Relaxed surfaces of Sr3Fe2O6 (I4/mmm)

Miller indices refer to the conventional cell with roughly a = 3.9 Å, c = 20.0 Å. A slab's termination, or an adsorbate's site, needn't be the most stable one. Unless it was free, the lattice is the bulk crystal's, which may come from another functional.

A (001) slab (4 Fe, 12 O and 6 Sr atoms), relaxed in RPBE:
22
Lattice="5.5816 0 0 0 5.5819 0 0 0 23.4436" pbc="T T F"
O 0 0 7.711
O 2.791 2.791 7.711
Sr 2.791 0 8.078
Sr 0 2.791 8.078
Fe 0 0 9.606
Fe 2.791 2.791 9.606
O 1.395 1.395 9.983
O 4.186 1.395 9.983
O 1.395 4.186 9.983
O 4.186 4.186 9.983
Sr 2.791 0 11.722
Sr 0 2.791 11.722
O 1.395 1.395 13.46
O 4.186 1.395 13.46
O 1.395 4.186 13.46
O 4.186 4.186 13.46
Fe 0 0 13.838
Fe 2.791 2.791 13.838
Sr 2.791 0 15.365
Sr 0 2.791 15.365
O 0 0 15.733
O 2.791 2.791 15.733

A (001) slab with OH added as an adsorbate (8 Fe, 1 H, 25 O and 12 Sr atoms, net moment 1 μB), relaxed in RPBE with the first 24 atoms held:
46
Lattice="5.5816 5.5819 0 -5.5816 5.5819 0 0 0 23.4436" pbc="T T F"
O 0 0 6.461
O -2.791 2.791 6.461
O 2.791 2.791 6.461
O 0 5.582 6.461
Sr 0 2.791 6.828
Sr -2.791 5.582 6.828
Sr 2.791 5.582 6.828
Sr 0 8.373 6.828
Fe 0 0 8.356
Fe -2.791 2.791 8.356
Fe 2.791 2.791 8.356
Fe 0 5.582 8.356
O -1.395 1.395 8.733
O 1.395 1.395 8.733
O -4.186 4.186 8.733
O -1.395 4.186 8.733
O 1.395 4.186 8.733
O 4.186 4.186 8.733
O -1.395 6.977 8.733
O 1.395 6.977 8.733
Sr 0 2.791 10.472
Sr -2.791 5.582 10.472
Sr 2.791 5.582 10.472
Sr 0 8.373 10.472
O -4.212 4.221 12.056
O 1.307 4.232 12.113
O -1.413 9.718 12.113
O 1.426 1.43 12.195
O 1.483 7.096 12.188
O -1.301 6.855 12.277
O 4.15 6.969 12.281
O -1.54 4.046 12.355
Fe 5.564 5.582 12.51
Fe 2.727 2.918 12.595
Fe 2.797 8.348 12.583
Fe 0.195 5.677 12.712
Sr -2.857 5.585 14.038
Sr -0.065 8.446 14.13
Sr 0.138 2.893 14.446
O 2.5 8.514 14.382
O 0.076 10.988 14.366
O 2.779 2.838 14.472
O 0.221 5.6 14.563
Sr 3.122 5.949 14.718
O -1.114 1.749 16.251
H -1.595 2.308 16.88

A (001) slab with OH added as an adsorbate (8 Fe, 1 H, 25 O and 12 Sr atoms, net moment 1 μB), relaxed in RPBE with the first 24 atoms held:
46
Lattice="5.5816 5.5819 0 -5.5816 5.5819 0 0 0 23.4436" pbc="T T F"
O 0 0 6.461
O -2.791 2.791 6.461
O 2.791 2.791 6.461
O 0 5.582 6.461
Sr 0 2.791 6.828
Sr -2.791 5.582 6.828
Sr 2.791 5.582 6.828
Sr 0 8.373 6.828
Fe 0 0 8.356
Fe -2.791 2.791 8.356
Fe 2.791 2.791 8.356
Fe 0 5.582 8.356
O -1.395 1.395 8.733
O 1.395 1.395 8.733
O -4.186 4.186 8.733
O -1.395 4.186 8.733
O 1.395 4.186 8.733
O 4.186 4.186 8.733
O -1.395 6.977 8.733
O 1.395 6.977 8.733
Sr 0 2.791 10.472
Sr -2.791 5.582 10.472
Sr 2.791 5.582 10.472
Sr 0 8.373 10.472
O 1.362 4.165 12.134
O 1.42 7.064 12.146
O -1.285 1.313 12.216
O 1.371 1.378 12.214
O -1.487 4.116 12.204
O -1.383 6.962 12.185
O -1.362 9.781 12.152
O 1.251 9.899 12.302
Fe 2.828 2.862 12.562
Fe 0.102 5.6 12.57
Fe 5.552 5.575 12.584
Fe 2.907 8.203 12.665
Sr -2.75 5.576 14.073
Sr 0.127 2.799 14.196
Sr 0.038 8.364 14.171
O -0.001 5.576 14.428
O -2.783 8.351 14.427
O 0.018 0.027 14.457
O 2.791 8.338 14.5
Sr 2.859 5.552 14.974
O 2.815 5.357 17.136
H 2.811 5.307 18.099

A (001) slab with OH added as an adsorbate (8 Fe, 1 H, 25 O and 12 Sr atoms, net moment 1 μB), relaxed in RPBE with the first 24 atoms held:
46
Lattice="5.5816 5.5819 0 -5.5816 5.5819 0 0 0 23.4436" pbc="T T F"
O 0 0 6.461
O -2.791 2.791 6.461
O 2.791 2.791 6.461
O 0 5.582 6.461
Sr 0 2.791 6.828
Sr -2.791 5.582 6.828
Sr 2.791 5.582 6.828
Sr 0 8.373 6.828
Fe 0 0 8.356
Fe -2.791 2.791 8.356
Fe 2.791 2.791 8.356
Fe 0 5.582 8.356
O -1.395 1.395 8.733
O 1.395 1.395 8.733
O -4.186 4.186 8.733
O -1.395 4.186 8.733
O 1.395 4.186 8.733
O 4.186 4.186 8.733
O -1.395 6.977 8.733
O 1.395 6.977 8.733
Sr 0 2.791 10.472
Sr -2.791 5.582 10.472
Sr 2.791 5.582 10.472
Sr 0 8.373 10.472
O -1.422 9.737 12.031
O -1.458 4.123 12.098
O 1.371 4.223 12.166
O -1.358 6.949 12.177
O 4.291 6.852 12.27
O -4.191 6.971 12.27
O 1.491 7.07 12.282
O 1.275 9.87 12.281
Fe 2.798 2.799 12.496
Fe 0.02 0.022 12.585
Fe -0.092 5.481 12.609
Fe -2.742 2.842 12.71
Sr 2.777 5.533 14.082
Sr -0.055 8.366 14.08
O 2.926 2.941 14.352
O 5.349 5.367 14.369
Sr 0.175 2.7 14.537
O -0.061 5.513 14.485
Sr -2.824 5.707 14.513
O -2.701 2.886 14.558
O -4.166 6.935 16.207
H -4.697 6.386 16.806

A (001) slab (8 Fe, 24 O and 12 Sr atoms), relaxed in RPBE with the first 24 atoms held:
44
Lattice="5.5816 5.5819 0 -5.5816 5.5819 0 0 0 23.4436" pbc="T T F"
O 0 0 6.461
O -2.791 2.791 6.461
O 2.791 2.791 6.461
O 0 5.582 6.461
Sr 0 2.791 6.828
Sr -2.791 5.582 6.828
Sr 2.791 5.582 6.828
Sr 0 8.373 6.828
Fe 0 0 8.356
Fe -2.791 2.791 8.356
Fe 2.791 2.791 8.356
Fe 0 5.582 8.356
O -1.395 1.395 8.733
O 1.395 1.395 8.733
O -4.186 4.186 8.733
O -1.395 4.186 8.733
O 1.395 4.186 8.733
O 4.186 4.186 8.733
O -1.395 6.977 8.733
O 1.395 6.977 8.733
Sr 0 2.791 10.472
Sr -2.791 5.582 10.472
Sr 2.791 5.582 10.472
Sr 0 8.373 10.472
O -1.395 1.397 12.21
O 1.396 1.397 12.212
O -4.185 4.188 12.213
O -1.395 4.188 12.212
O 1.396 4.187 12.21
O 4.188 4.188 12.21
O -1.395 6.979 12.211
O 1.397 6.979 12.211
Fe 0.001 0.001 12.589
Fe -2.79 2.792 12.589
Fe 2.792 2.793 12.589
Fe 0.001 5.583 12.589
Sr 0.002 2.793 14.114
Sr -2.79 5.583 14.113
Sr 2.794 5.586 14.116
Sr 0.001 8.374 14.113
O -0.001 0.003 14.483
O -2.789 2.791 14.483
O 2.792 2.795 14.483
O 0.001 5.585 14.482
